Relaxed surfaces of VAs (I41md)

Miller indices refer to the conventional cell with roughly a = 3.3 Å, c = 11.1 Å. A slab's termination, or an adsorbate's site, needn't be the most stable one. Unless it was free, the lattice is the bulk crystal's, which may come from another functional.

A (103) slab (6 As and 6 V atoms), relaxed in RPBE with the first 4 atoms held:
12
Lattice="3.331 0 0 -1.6655 7.4934 0 0 0 20.7783" pbc="T T F"
V 0 7.344 9.762
V 1.665 3.042 10.383
As 1.665 5.553 10.395
As 0 1.251 11.016
As 0 0.06 7.587
V 1.665 1.827 8.131
V 1.665 5.243 8.062
As 0 3.579 8.3
V 0 5.163 12.269
V 1.665 0.797 12.725
As 1.665 3.295 12.966
As 1.665 6.642 13.577

A (103) slab (6 As and 6 V atoms), relaxed in RPBE with the first 7 atoms held:
12
Lattice="3.331 0 0 -1.6655 7.4934 0 0 0 20.7783" pbc="T T F"
As 0 0.06 6.337
V 1.665 5.243 6.812
V 1.665 1.827 6.881
As 0 3.579 7.05
V 0 7.344 8.512
V 1.665 3.042 9.133
As 1.665 5.553 9.145
As 0 1.29 9.662
V 0 5.178 11.014
V 1.665 0.815 11.398
As 1.665 3.299 11.705
As 1.665 6.684 12.288

A (103) slab (6 As and 6 V atoms), relaxed in RPBE with the first 7 atoms held:
12
Lattice="3.331 0 0 -1.6655 7.4934 0 0 0 20.7783" pbc="T T F"
As 1.665 6.642 5.951
As 1.665 3.295 6.562
V 1.665 0.797 6.804
V 0 5.163 7.259
As 0 1.251 8.512
V 1.665 3.042 9.145
As 1.665 5.553 9.133
V 0 7.376 9.907
As 0 3.577 11.184
V 1.665 1.821 11.459
V 1.665 5.259 11.469
As 0 0.059 12.055

A (103) slab with N added as an adsorbate (12 As, 1 N and 12 V atoms), relaxed in RPBE with the first 14 atoms held:
25
Lattice="6.6619 0 0 -1.6655 7.4934 0 0 0 20.7783" pbc="T T F"
As 1.665 6.642 5.951
As 4.996 6.642 5.951
As 1.665 3.295 6.562
As 4.996 3.295 6.562
V 1.665 0.797 6.804
V 4.996 0.797 6.804
V 0 5.163 7.259
V 3.331 5.163 7.259
As 0 1.251 8.512
As 3.331 1.251 8.512
V 1.665 3.042 9.145
V 4.996 3.042 9.145
As 1.665 5.553 9.133
As 4.996 5.553 9.133
V -0.019 7.368 9.794
V 3.349 7.384 9.759
As -0.025 3.412 10.906
V 4.612 2.199 11.392
V 1.967 2.163 11.481
As -0.026 0.425 11.724
V 1.36 5.263 11.727
V 5.235 5.362 11.722
As 3.361 0.16 11.767
As 3.314 3.956 12.606
N -0.046 5.518 12.8

A (103) slab (12 As and 12 V atoms), relaxed in RPBE with the first 14 atoms held:
24
Lattice="6.6619 0 0 -1.6655 7.4934 0 0 0 20.7783" pbc="T T F"
As 1.665 6.642 5.951
As 4.996 6.642 5.951
As 1.665 3.295 6.562
As 4.996 3.295 6.562
V 1.665 0.797 6.804
V 4.996 0.797 6.804
V 0 5.163 7.259
V 3.331 5.163 7.259
As 0 1.251 8.512
As 3.331 1.251 8.512
V 1.665 3.042 9.145
V 4.996 3.042 9.145
As 1.665 5.553 9.133
As 4.996 5.553 9.133
V 3.34 7.332 9.773
V -0.015 7.361 9.78
As -0.003 3.642 11.085
V 2.12 5.054 11.433
V 1.885 2.038 11.507
V 4.737 2.074 11.452
V 4.664 5.192 11.501
As -0.035 0.229 11.79
As 1.682 7.483 11.789
As 3.365 3.577 12.92
